Relaxed structures: P4/mmm MnIr(101) on P63/mmc Zn(0001)

1 cell of MnIr(101) on 4 of Zn(0001), with [1-1-1] along [11-20]; the film is strained by +0.8% and −3.7% in the plane and +1.6% along its normal. The learned potential PET-MAD placed the film on the substrate, for up to three pairs of terminations. DFT then relaxed up to 6 Å on each side of the interface, with the rest of the substrate held and the rest of the film rigid, and the same atoms of each slab alone.

The interface (12 Ir, 12 Mn and 20 Zn atoms), relaxed in r2SCAN+rVV10:
44
Lattice="5.2555 0 0 -2.6278 4.5514 0 0 0 35.84" pbc="T T F"
Zn 1.306 0.759 6.75
Zn 3.934 0.759 6.75
Zn -0.008 3.034 6.75
Zn 2.62 3.034 6.75
Zn -0.005 1.516 9.128
Zn 2.623 1.516 9.128
Zn -1.319 3.792 9.128
Zn 1.309 3.792 9.128
Zn 1.314 0.759 11.425
Zn 3.942 0.759 11.425
Zn 0 3.034 11.425
Zn 2.628 3.034 11.425
Zn 0.003 1.517 13.732
Zn 2.63 1.517 13.702
Zn -1.311 3.793 13.732
Zn 1.316 3.793 13.702
Zn 1.311 0.754 15.957
Zn 3.95 0.76 15.969
Zn -0.003 3.03 15.957
Zn 2.637 3.036 15.969
Ir 2.606 1.5 18.116
Ir 1.292 3.776 18.116
Mn -0.018 1.504 18.186
Mn -1.332 3.78 18.186
Ir 1.224 0.703 20.336
Mn 3.844 0.7 20.299
Ir -0.09 2.979 20.336
Mn 2.53 2.976 20.299
Mn 1.139 2.174 22.517
Ir 3.765 2.173 22.509
Mn -0.175 4.45 22.517
Ir 2.452 4.449 22.509
Mn -0.263 1.369 24.691
Ir 2.364 1.369 24.691
Mn -1.577 3.645 24.691
Ir 1.051 3.645 24.691
Ir 0.925 0.538 26.9
Mn 3.553 0.538 26.9
Ir -0.388 2.814 26.9
Mn 2.239 2.814 26.9
Mn 0.8 1.983 29.109
Ir 3.428 1.983 29.109
Mn -0.513 4.259 29.109
Ir 2.114 4.259 29.109

The strained slab of P4/mmm MnIr(101) alone (12 Ir and 12 Mn atoms), relaxed in r2SCAN+rVV10:
24
Lattice="5.2555 0 0 -2.6278 4.5514 0 0 0 25.6" pbc="T T F"
Mn -0.072 1.465 7.281
Mn -1.385 3.74 7.281
Ir 2.568 1.47 7.401
Ir 1.255 3.745 7.401
Ir 1.171 0.666 9.544
Mn 3.807 0.665 9.532
Ir -0.142 2.942 9.544
Mn 2.493 2.941 9.532
Mn 1.081 2.131 11.718
Ir 3.711 2.128 11.727
Mn -0.233 4.406 11.718
Ir 2.397 4.404 11.727
Mn -0.335 1.316 13.904
Ir 2.293 1.316 13.904
Mn -1.649 3.592 13.904
Ir 0.979 3.592 13.904
Ir 0.854 0.485 16.113
Mn 3.482 0.485 16.113
Ir -0.46 2.761 16.113
Mn 2.168 2.761 16.113
Mn 0.729 1.93 18.322
Ir 3.356 1.93 18.322
Mn -0.585 4.206 18.322
Ir 2.043 4.206 18.322
